Relaxed surfaces of Sr17Ti14O45 (Amm2)

Miller indices refer to the conventional cell with roughly a = 3.9 Å, b = 64.4 Å, c = 7.8 Å. A slab's termination, or an adsorbate's site, needn't be the most stable one. Unless it was free, the lattice is the bulk crystal's, which may come from another functional.

A (051) slab (180 O, 68 Sr and 56 Ti atoms), relaxed in r2SCAN+U with the first 108 atoms held:
304
Lattice="7.8267 0 0 0 37.6779 0 0 0 28.7646" pbc="T T F"
Ti 0 35.949 12.047
Ti 3.913 35.949 12.047
O 1.957 35.947 12.065
O 5.87 35.947 12.065
O 0 16.848 12.226
O 3.913 16.848 12.226
O 0 5.29 12.307
O 3.913 5.29 12.307
O 0 31.679 12.372
O 3.913 31.679 12.372
Ti 0 12.364 12.646
Ti 3.913 12.364 12.646
Sr 1.957 0.955 12.705
Sr 5.87 0.955 12.705
O 1.957 12.344 12.664
O 5.87 12.344 12.664
O 1.957 27.266 12.746
O 5.87 27.266 12.746
Ti 0 27.203 12.775
Ti 3.913 27.203 12.775
O 0 7.944 13.052
O 3.913 7.944 13.052
O 0 19.554 13.106
O 3.913 19.554 13.106
O 0 34.315 13.144
O 3.913 34.315 13.144
Sr 1.957 15.014 13.32
Sr 5.87 15.014 13.32
Ti 0 3.633 13.363
Ti 3.913 3.633 13.363
O 1.957 3.651 13.373
O 5.87 3.651 13.373
Sr 1.957 29.942 13.407
Sr 5.87 29.942 13.407
O 0 10.641 13.616
O 3.913 10.641 13.616
O 0 25.535 13.664
O 3.913 25.535 13.664
O 0 37.025 13.696
O 3.913 37.025 13.696
Ti 0 17.747 13.913
Ti 3.913 17.747 13.913
O 1.957 17.755 13.946
O 5.87 17.755 13.946
Sr 1.957 6.322 14.021
Sr 5.87 6.322 14.021
Ti 0 32.599 14.071
O 1.957 32.598 14.097
Ti 3.913 32.599 14.071
O 5.87 32.598 14.097
O 0 2.011 14.439
O 3.913 2.011 14.439
O 0 13.293 14.382
O 3.913 13.293 14.382
O 0 28.124 14.528
O 3.913 28.124 14.528
Ti 0 9.011 14.671
O 1.957 9.009 14.694
Ti 3.913 9.011 14.671
O 5.87 9.009 14.694
Sr 1.957 35.296 14.734
Sr 5.87 35.296 14.734
Sr 1.957 20.166 14.793
Sr 5.87 20.166 14.793
O 0 16.017 14.883
O 3.913 16.017 14.883
O 0 4.711 15.015
O 3.913 4.711 15.015
O 0 30.865 15.019
O 3.913 30.865 15.019
Sr 1.957 11.683 15.336
Sr 5.87 11.683 15.336
Sr 1.957 26.514 15.31
Sr 5.87 26.514 15.31
Ti 0 0.289 15.39
O 1.957 0.31 15.399
Ti 3.913 0.289 15.39
O 5.87 0.31 15.399
O 0 18.632 15.704
O 3.913 18.632 15.704
O 0 7.372 15.758
O 3.913 7.372 15.758
O 0 33.546 15.804
O 3.913 33.546 15.804
Sr 1.957 2.982 16.048
Sr 5.87 2.982 16.048
Ti 0 14.375 15.983
O 1.957 14.399 15.994
Ti 3.913 14.375 15.983
O 5.87 14.399 15.994
Ti 0 29.205 16.104
O 1.957 29.23 16.127
Ti 3.913 29.205 16.104
O 5.87 29.23 16.127
O 0 21.331 16.213
O 3.913 21.331 16.213
O 0 10.086 16.326
O 3.913 10.086 16.326
O 0 36.278 16.348
O 3.913 36.278 16.348
Ti 0 5.668 16.699
O 1.957 5.668 16.72
Ti 3.913 5.668 16.699
O 5.87 5.668 16.72
Sr 1.957 17.016 16.665
Sr 5.87 17.016 16.665
Sr 1.957 31.982 16.728
Sr 5.87 31.982 16.728
O 0 32.371 7.615
O 3.913 32.371 7.615
O 1.947 5.166 7.702
O 5.88 5.166 7.702
O 0 35.377 7.697
O 3.913 35.377 7.697
O 0 8.883 7.782
O 0 23.691 8.01
O 3.913 23.693 8.009
Ti 3.913 4.849 8.139
Ti 0 4.858 8.14
Sr 1.957 31.203 8.058
Sr 5.87 31.203 8.058
O 0 11.88 8.3
Sr 1.958 16.365 8.325
Sr 5.869 16.365 8.325
O 3.913 11.97 8.448
O 0 26.699 8.356
O 3.913 26.699 8.357
O 0 0.477 8.458
O 3.913 0.476 8.458
Ti 0 33.906 8.601
Ti 3.913 33.906 8.601
Sr 1.957 36.564 8.697
Sr 5.87 36.564 8.697
Sr 1.867 7.662 8.811
Sr 5.959 7.662 8.811
Sr 1.957 22.696 8.825
Sr 5.869 22.696 8.825
O 0 14.791 8.912
O 3.913 14.85 8.876
Ti 0 10.239 8.955
O 1.957 33.635 9.02
O 5.87 33.635 9.02
O 0 3.43 9.075
O 3.913 3.423 9.08
Ti 0 25.128 9.149
O 0 29.665 9.143
O 3.913 29.665 9.143
Ti 3.913 25.127 9.15
O 2.008 10.165 9.316
O 5.819 10.165 9.316
O 3.913 6.076 9.449
Ti 3.913 10.511 9.379
O 0 6.081 9.491
O 0 17.348 9.547
O 1.956 25.081 9.497
O 5.871 25.081 9.497
Sr 1.957 27.638 9.536
Sr 5.87 27.638 9.536
Sr 1.829 12.888 9.592
Sr 5.998 12.888 9.592
O 3.913 17.365 9.562
Ti 0 1.393 9.903
Ti 3.913 1.393 9.903
O 1.956 1.666 10.161
O 5.87 1.666 10.161
O 3.913 8.537 10.252
O 1.959 20.55 10.31
O 5.867 20.55 10.31
O 0 8.617 10.469
O 0 34.767 10.539
O 3.913 34.767 10.539
Ti 3.913 15.631 10.554
Ti 0 15.652 10.583
O 1.958 15.673 10.637
O 5.869 15.673 10.637
O 1.957 30.864 10.675
O 5.87 30.864 10.675
Sr 1.958 4.052 10.783
Sr 5.869 4.052 10.783
Ti 0 30.398 10.772
Ti 3.913 30.398 10.772
O 0 23.497 10.862
O 3.913 23.502 10.857
O 0 11.413 11.025
O 3.913 11.293 11.053
O 0 26.437 11.08
O 3.913 26.437 11.08
Sr 1.968 18.313 11.182
Sr 5.859 18.313 11.182
O 0 37.641 11.155
O 3.913 37.641 11.155
O 1.961 6.93 11.34
O 5.866 6.93 11.34
Ti 3.913 6.99 11.348
Sr 0 21.265 11.333
Sr 3.913 21.272 11.339
Ti 0 6.979 11.37
Sr 1.957 33.404 11.438
Sr 5.87 33.404 11.438
O 0 2.688 11.811
O 3.913 2.684 11.814
O 0 14.112 11.786
O 3.913 14.058 11.754
Sr 1.886 9.737 11.864
Sr 5.94 9.737 11.864
Sr 1.956 24.808 11.882
Sr 5.871 24.808 11.882
O 0 29.082 11.97
O 3.913 29.082 11.97
Sr 1.953 8.309 17.141
Sr 5.874 8.309 17.141
O 3.913 12.661 17.142
O 0 1.226 17.171
O 3.913 1.223 17.172
O 0 12.725 17.184
Ti 3.913 19.675 17.232
O 1.959 24.882 17.214
O 5.868 24.882 17.214
Ti 0 19.695 17.256
O 1.949 19.787 17.35
O 5.878 19.787 17.35
Ti 0 34.629 17.286
Ti 3.913 34.629 17.286
O 1.957 34.717 17.449
O 5.87 34.717 17.449
Sr 1.964 22.483 17.513
Sr 5.862 22.483 17.513
O 0 27.791 17.491
O 3.913 27.791 17.492
O 3.913 15.348 17.62
O 0 15.518 17.568
O 0 4.064 17.688
O 3.913 4.055 17.682
O 0 30.585 17.735
O 3.913 30.585 17.735
Sr 1.956 37.53 17.94
Sr 5.871 37.53 17.94
Ti 3.913 11.131 18.005
Ti 0 11.162 18.012
O 1.957 10.631 18.193
O 5.87 10.631 18.193
O 3.913 18.117 18.284
Sr 0 25.506 18.26
Sr 3.913 25.507 18.267
O 0 18.213 18.523
O 0 6.917 18.607
O 3.913 6.873 18.593
O 1.956 2.336 18.707
O 5.871 2.336 18.707
Sr 1.957 28.87 18.707
Sr 5.87 28.87 18.707
O 0 33.21 18.665
O 3.913 33.209 18.664
Ti 0 2.424 18.927
Ti 3.913 2.422 18.923
Sr 2.102 13.99 18.97
Sr 5.724 13.99 18.97
O 0 20.676 19.187
O 3.913 20.663 19.154
Sr 1.959 4.785 19.313
Sr 5.867 4.785 19.313
Ti 0 16.256 19.256
O 0 23.322 19.261
O 3.913 23.313 19.26
O 0 35.765 19.294
O 3.913 35.763 19.295
O 1.91 16.558 19.358
O 5.917 16.558 19.358
Ti 0 31.205 19.442
Ti 3.913 31.205 19.442
Ti 3.913 16.521 19.707
O 1.957 31.578 19.671
O 5.87 31.578 19.671
O 0 11.681 19.769
O 3.913 11.767 19.753
Sr 2.05 19.052 19.822
Sr 5.777 19.052 19.822
Sr 1.957 34.115 19.818
Sr 5.87 34.115 19.818
O 0 0.68 19.966
O 3.913 0.678 19.964
O 0 14.724 20.125
O 0 3.657 20.215
O 3.913 3.651 20.213
O 0 29.607 20.17
O 3.913 29.607 20.17
Ti 3.913 7.315 20.339
O 3.913 14.833 20.324
Ti 0 7.311 20.369
Ti 0 21.977 20.361
Ti 3.913 21.965 20.356
O 3.913 9.046 20.468
O 0 9.025 20.6
Sr 1.958 10.549 20.62
Sr 5.868 10.549 20.62
O 1.967 6.922 20.718
O 5.859 6.922 20.718
Ti 0 36.818 20.726
Ti 3.913 36.817 20.726
O 3.913 17.834 20.925
O 1.967 21.779 20.863
O 5.86 21.779 20.863
O 1.956 36.429 21.185
O 5.87 36.429 21.185

A (021) slab (135 O, 51 Sr and 42 Ti atoms), relaxed in r2SCAN+U with the first 84 atoms held:
228
Lattice="3.9134 0 0 0 66.3015 0 0 0 26.8313" pbc="T T F"
O 0 7.687 11.459
Ti 0 15.657 11.517
O 1.957 15.651 11.536
O 0 40.658 11.497
Ti 0 48.798 11.519
O 1.957 48.812 11.534
O 0 23.626 11.614
O 0 56.954 11.565
Sr 1.957 5.718 11.921
O 0 13.737 11.937
Sr 1.957 38.888 11.906
Sr 1.957 21.803 12.036
Sr 1.957 54.958 12.042
O 0 62.963 11.992
O 0 46.926 12.054
O 0 29.98 12.29
O 0 3.647 12.44
Ti 0 11.855 12.441
O 0 37.066 12.365
Ti 0 44.998 12.44
O 1.957 11.848 12.458
O 0 19.981 12.497
Ti 0 28.013 12.513
O 1.957 28.011 12.547
O 1.957 45.015 12.455
O 0 53.001 12.526
Ti 0 61.155 12.539
O 1.957 61.09 12.563
Sr 1.957 1.876 12.698
Sr 1.957 35.336 12.802
O 0 43.098 12.842
O 0 26.071 12.915
O 0 9.966 12.993
Sr 1.957 18.012 12.96
Sr 1.957 51.163 12.959
O 0 59.235 13.147
O 1.957 8.041 13.382
Ti 0 8.05 13.357
O 0 16.058 13.448
Ti 0 41.193 13.371
O 1.957 41.22 13.37
O 0 49.326 13.42
Ti 0 24.173 13.467
O 1.957 24.192 13.485
Ti 0 57.337 13.476
O 1.957 57.312 13.487
O 0 6.11 13.736
Sr 1.957 63.431 13.85
Sr 1.957 14.215 13.88
O 0 39.356 13.948
Sr 1.957 47.366 13.881
O 0 55.401 13.879
O 1.957 65.945 13.856
O 0 22.303 14.021
Sr 1.957 30.053 14.083
Ti 0 4.2 14.269
O 1.957 4.218 14.298
O 0 12.382 14.338
Ti 0 37.37 14.287
O 1.957 37.439 14.279
Ti 0 20.371 14.396
O 1.957 20.385 14.408
O 0 45.404 14.372
Ti 0 53.529 14.391
O 1.957 53.521 14.413
O 0 61.739 14.431
O 0 28.315 14.488
O 0 35.512 14.631
Sr 1.957 10.421 14.805
O 0 18.467 14.811
Sr 1.957 43.573 14.797
Sr 1.957 26.485 14.915
O 0 51.638 14.932
Sr 1.957 59.66 14.919
O 0 2.349 14.972
Sr 0 66.232 15.039
O 0 8.429 15.295
Ti 0 16.568 15.317
O 1.957 16.583 15.331
O 0 41.759 15.257
Ti 0 49.729 15.314
O 1.957 49.723 15.334
O 0 24.724 15.363
O 0 57.698 15.411
O 0 6.281 7.776
O 0 22.39 7.795
O 0 55.538 7.83
Sr 1.957 4.92 8.238
O 0 45.912 8.246
O 0 12.72 8.339
Sr 1.957 20.928 8.324
Sr 1.957 54.175 8.326
O 0 28.812 8.376
Sr 1.957 37.756 8.432
O 0 2.808 8.592
O 1.957 10.872 8.644
O 0 35.841 8.595
O 0 18.883 8.71
O 1.957 43.987 8.658
Ti 0 44.268 8.699
O 0 52.025 8.73
O 0 62.105 8.695
Ti 0 11.003 8.767
O 1.957 26.965 8.824
O 1.957 60.221 8.844
Ti 0 27.025 8.862
Ti 0 60.307 8.887
O 0 9.009 9.012
Sr 1.957 34.232 9.09
O 0 42.044 9.139
O 0 58.287 9.124
Sr 1.957 1.309 9.246
Ti 0 7.189 9.32
O 0 25.127 9.267
Sr 1.957 17.117 9.357
Ti 0 23.189 9.36
O 1.957 40.038 9.422
Sr 1.957 50.366 9.374
Ti 0 56.45 9.357
O 1.957 7.05 9.63
O 0 15.442 9.663
O 1.957 23.11 9.701
Sr 1.957 29.27 9.662
Ti 0 40.399 9.674
Sr 1.957 46.752 9.724
O 0 48.457 9.669
O 1.957 56.265 9.726
Sr 1.957 13.444 9.846
O 0 38.279 9.757
O 1.957 32.086 9.902
Sr 1.957 62.411 10.13
O 0 5.187 10.172
O 0 21.292 10.173
O 0 54.438 10.26
Ti 0 3.363 10.442
O 1.957 3.306 10.511
Ti 0 19.437 10.466
Ti 0 36.38 10.476
O 1.957 36.452 10.504
Ti 0 52.629 10.478
O 0 11.258 10.596
O 1.957 19.408 10.616
O 0 44.479 10.569
O 0 27.599 10.682
O 1.957 52.525 10.656
O 0 60.479 10.77
O 0 1.326 10.881
Sr 1.957 9.407 10.939
Sr 1.957 25.36 10.934
Sr 1.957 42.835 10.9
Sr 1.957 58.577 10.876
Sr 0 32 11.125
O 0 34.57 11.106
O 0 17.607 11.249
O 0 50.683 11.19
Sr 1.957 22.656 15.73
Sr 1.957 55.826 15.684
Sr 1.957 6.748 15.79
O 0 30.782 15.841
Sr 1.957 39.658 15.762
O 0 47.819 15.826
O 0 14.851 15.947
O 0 4.879 16.153
O 1.957 12.865 16.224
O 0 37.862 16.179
O 1.957 45.905 16.244
Ti 0 45.951 16.25
O 0 64.002 16.237
Ti 0 12.687 16.31
O 1.957 28.853 16.338
Ti 0 28.962 16.335
Ti 0 62.098 16.271
O 0 20.761 16.422
O 0 54.017 16.374
O 1.957 62.032 16.37
O 0 10.923 16.627
Sr 1.957 18.893 16.614
Sr 1.957 35.815 16.633
Sr 1.957 3.101 16.65
Sr 1.957 52.163 16.682
O 0 44.016 16.949
O 0 60.098 16.92
O 1.957 9.047 17.126
Ti 0 24.987 17.149
O 0 26.99 17.134
Ti 0 41.97 17.068
Ti 0 58.102 17.156
Ti 0 8.871 17.444
O 0 17.276 17.415
O 1.957 42.25 17.377
O 0 50.024 17.416
O 1.957 25.234 17.453
Sr 1.957 31.223 17.505
O 0 40.22 17.538
O 1.957 58.335 17.486
Sr 1.957 14.863 17.627
Sr 1.957 48.231 17.573
O 0 23.223 17.681
O 0 7.058 17.76
O 0 56.339 17.799
Sr 1.957 63.974 17.868
Ti 0 5.08 17.992
Ti 0 38.126 17.965
O 1.957 5.174 18.116
Ti 0 21.323 18.117
O 1.957 33.6 18.14
O 1.957 38.269 18.094
Ti 0 54.494 18.114
O 0 3.26 18.222
O 0 13.31 18.155
O 1.957 21.362 18.238
O 0 29.468 18.233
O 0 46.406 18.171
O 0 36.305 18.291
Sr 1.957 44.646 18.311
O 1.957 54.398 18.287
Sr 1.957 27.641 18.43
Sr 1.957 60.658 18.403
O 0 62.385 18.393
Sr 1.957 11.163 18.516
O 0 52.453 18.661
O 0 19.523 18.937
O 0 9.788 18.99
Ti 0 17.768 19.112
Ti 0 50.757 19.069
Sr 0 34.212 19.304
O 1.957 17.353 19.437
O 1.957 50.322 19.402

A (013) slab (180 O, 68 Sr and 56 Ti atoms), relaxed in r2SCAN+U with the first 113 atoms held:
304
Lattice="3.9134 0 0 0 96.7282 0 0 0 25.7203" pbc="T T F"
O 0 86.505 10.794
O 1.957 80.639 10.956
O 0 28.049 11.128
O 0 74.779 11.117
Ti 0 76.721 11.096
O 1.957 76.734 11.114
O 0 78.688 11.096
Sr 1.957 25.915 11.198
O 0 23.894 11.296
Ti 0 72.807 11.261
O 1.957 72.834 11.266
O 0 20.147 11.447
Sr 1.957 22.024 11.353
O 1.957 32.287 11.391
O 0 66.99 11.382
Ti 0 68.879 11.41
O 1.957 68.948 11.415
Sr 1.957 18.126 11.514
O 0 70.892 11.467
O 0 16.114 11.609
O 0 62.077 11.58
Sr 1.957 14.222 11.671
Sr 1.957 10.32 11.833
O 0 12.335 11.76
O 1.957 60.127 11.772
Ti 0 60.196 11.761
O 0 8.271 11.922
O 0 54.292 11.946
O 1.957 56.242 11.936
Ti 0 56.268 11.93
Sr 1.957 6.455 11.976
O 0 58.194 11.981
O 0 4.578 12.068
O 1.957 52.342 12.1
Ti 0 52.355 12.081
Sr 1.957 2.796 12.156
Ti 0 48.448 12.24
O 0 50.394 12.24
O 0 46.483 12.275
O 1.957 48.438 12.258
Ti 0 44.539 12.4
O 1.957 44.529 12.415
O 0 92.308 12.432
Sr 1.957 94.092 12.376
O 0 38.651 12.542
Sr 1.957 90.43 12.491
Sr 0 32.336 12.607
Ti 0 40.628 12.551
O 1.957 40.614 12.573
O 0 42.578 12.57
O 0 88.616 12.585
Ti 0 36.673 12.689
O 1.957 36.685 12.722
Sr 1.957 86.566 12.661
Sr 1.957 82.664 12.814
O 0 84.552 12.751
O 0 80.772 12.906
Ti 0 28.02 13.039
O 0 34.721 13.016
Sr 1.957 78.76 12.973
O 0 26.036 13.052
O 1.957 28.011 13.072
Sr 1.957 74.861 13.127
O 0 76.74 13.069
Ti 0 24.067 13.221
O 1.957 24.083 13.242
O 0 29.992 13.207
O 0 72.992 13.222
Sr 1.957 67.051 13.296
Sr 1.957 70.971 13.288
O 0 18.209 13.418
Ti 0 20.157 13.386
O 1.957 20.168 13.4
O 0 22.125 13.397
O 0 68.838 13.39
Ti 0 16.247 13.542
Sr 1.957 62.171 13.493
O 1.957 16.259 13.559
O 0 10.399 13.72
Ti 0 12.34 13.699
O 1.957 12.354 13.717
O 0 14.307 13.699
O 0 60.397 13.731
Sr 1.957 58.263 13.801
Ti 0 8.427 13.864
O 1.957 8.454 13.869
O 0 56.242 13.899
O 0 2.61 13.985
Ti 0 4.499 14.013
O 1.957 4.568 14.018
O 0 52.495 14.049
Sr 1.957 54.372 13.955
O 1.957 64.635 13.993
O 0 6.512 14.07
Sr 1.957 50.474 14.117
O 0 48.462 14.212
O 0 94.425 14.183
Sr 1.957 46.57 14.274
Sr 1.957 42.668 14.436
O 0 44.683 14.363
Ti 0 92.544 14.364
O 1.957 92.475 14.375
O 0 40.619 14.525
O 0 86.64 14.548
Ti 0 88.616 14.533
O 1.957 88.59 14.539
Sr 1.957 38.803 14.579
O 0 90.542 14.583
O 0 36.926 14.671
Ti 0 84.703 14.684
O 1.957 84.69 14.703
Sr 1.957 35.144 14.759
Ti 0 80.796 14.843
O 0 15.78 7.727
O 0 11.912 7.836
Sr 1.957 14.392 7.867
O 0 57.94 7.868
O 1.957 60 7.875
O 0 8.083 7.973
Sr 1.957 10.376 8.048
O 1.957 56.011 8.033
O 0 3.994 8.141
O 0 54.046 8.147
Ti 0 56.185 8.102
Ti 0 60.205 8.092
Sr 1.957 6.426 8.219
O 0 50.18 8.236
O 1.957 52.132 8.222
O 0 61.951 8.233
Ti 0 52.22 8.282
Sr 1.957 2.437 8.444
O 1.957 48.274 8.421
O 0 42.521 8.521
O 0 46.361 8.466
Ti 0 48.301 8.451
O 0 92.425 8.486
Ti 0 44.366 8.599
O 1.957 44.435 8.553
Sr 1.957 94.062 8.631
O 1.957 40.576 8.678
O 0 88.348 8.67
O 1.957 96.6 8.746
O 1.957 36.674 8.782
O 0 38.656 8.79
Ti 0 40.46 8.762
O 0 84.564 8.832
Sr 1.957 90.172 8.784
Ti 0 36.504 8.894
Sr 1.957 86.299 8.938
O 0 34.749 8.985
O 0 80.58 8.999
O 0 29.617 9.087
Sr 1.957 82.388 9.103
O 1.957 27.675 9.194
O 0 76.809 9.161
Sr 1.957 78.469 9.235
O 0 21.922 9.349
O 0 25.748 9.336
Ti 0 27.87 9.261
O 0 72.802 9.34
O 1.957 23.836 9.38
Ti 0 23.929 9.443
O 0 64.928 9.404
Sr 1.957 74.553 9.423
Ti 0 16.297 9.457
O 0 69.083 9.517
O 0 18.126 9.618
O 1.957 20.023 9.561
Ti 0 20.083 9.594
Sr 1.957 62.77 9.551
Sr 1.957 70.654 9.575
Ti 0 12.304 9.701
O 0 14.069 9.693
O 1.957 16.014 9.707
Sr 1.957 66.491 9.734
O 1.957 12.058 9.818
Sr 1.957 58.196 9.782
O 0 6.206 9.913
Ti 0 8.345 9.854
O 0 10.132 9.918
Sr 1.957 54.265 9.924
O 0 59.781 9.872
Ti 0 4.369 9.997
O 1.957 8.152 9.959
O 0 56.197 9.975
Sr 0 96.686 10.049
O 1.957 4.289 10.104
Sr 1.957 50.323 10.051
O 0 52.178 10.148
Sr 1.957 46.399 10.228
O 0 48.412 10.328
O 0 2.311 10.366
Sr 1.957 42.495 10.4
O 0 90.408 10.436
Ti 0 92.31 10.405
Sr 1.957 34.559 10.469
O 0 44.423 10.472
O 1.957 92.335 10.462
O 0 94.33 10.495
Sr 1.957 29.938 10.626
Sr 1.957 38.541 10.601
O 0 40.687 10.608
Ti 0 88.366 10.589
O 1.957 88.455 10.623
O 0 36.653 10.765
O 0 82.595 10.809
Ti 0 84.464 10.751
O 1.957 84.55 10.778
Ti 0 80.561 10.91
O 1.957 80.806 14.824
O 0 82.756 14.781
O 0 78.85 14.878
O 0 27.814 15.027
Sr 1.957 29.778 14.999
O 1.957 76.908 15.032
Ti 0 76.895 15.077
O 0 24.183 15.189
Sr 1.957 26.107 15.168
Sr 0 64.686 15.231
O 0 71.026 15.186
Ti 0 72.994 15.187
O 1.957 73.004 15.176
O 0 74.955 15.165
Ti 0 69.043 15.275
O 1.957 69.105 15.327
O 0 20.157 15.358
Sr 1.957 22.247 15.352
Sr 1.957 18.342 15.498
Sr 1.957 14.51 15.646
O 0 16.369 15.562
Ti 0 60.367 15.616
Sr 1.957 2.503 15.743
O 0 12.299 15.719
O 0 58.378 15.701
O 1.957 60.302 15.689
O 0 67.113 15.669
Sr 1.957 10.616 15.8
Ti 0 56.44 15.836
O 1.957 56.418 15.848
Sr 1.957 6.747 15.905
O 0 8.516 15.888
O 0 62.311 15.868
Ti 0 48.497 16.045
Ti 0 52.567 16.002
O 1.957 52.558 15.99
O 0 54.472 15.982
Sr 1.957 94.415 15.99
O 0 4.161 16.075
Ti 0 44.612 16.204
O 0 50.577 16.221
Sr 1.957 90.543 16.229
O 1.957 44.824 16.275
O 0 46.765 16.311
O 0 92.75 16.301
O 0 35.051 16.426
Ti 0 40.704 16.378
O 1.957 40.908 16.414
O 0 42.846 16.353
O 1.957 48.784 16.373
Sr 1.957 86.678 16.373
Ti 0 36.8 16.532
Sr 1.957 82.809 16.513
O 0 88.643 16.474
O 0 29.93 16.565
O 1.957 36.987 16.606
O 0 84.825 16.62
O 0 38.961 16.658
Sr 1.957 78.945 16.686
O 0 80.867 16.779
Ti 0 28.192 16.853
Sr 1.957 75.011 16.857
O 1.957 0.255 17.049
Ti 0 24.293 17.048
O 1.957 28.04 16.958
Sr 1.957 71.194 16.99
O 0 77.032 16.976
O 1.957 24.129 17.114
O 0 73.04 17.122
Ti 0 20.39 17.191
O 0 22.193 17.191
O 0 26.065 17.173
O 1.957 20.256 17.268
Sr 1.957 67.689 17.275
O 0 69.266 17.344
Ti 0 16.537 17.39
O 0 18.321 17.45
Ti 0 12.623 17.534
O 0 14.382 17.503
O 1.957 16.344 17.496
Sr 1.957 58.372 17.509
Sr 1.957 61.864 17.518
O 0 6.326 17.708
Ti 0 8.713 17.725
O 1.957 12.404 17.651
Sr 1.957 54.62 17.688
O 0 60.299 17.712
Ti 0 4.621 17.822
O 0 10.434 17.797
Sr 1.957 50.909 17.76
O 0 56.521 17.786
O 1.957 8.391 17.867
O 0 52.604 17.981
O 1.957 4.113 18.064
Sr 0 0.274 18.312
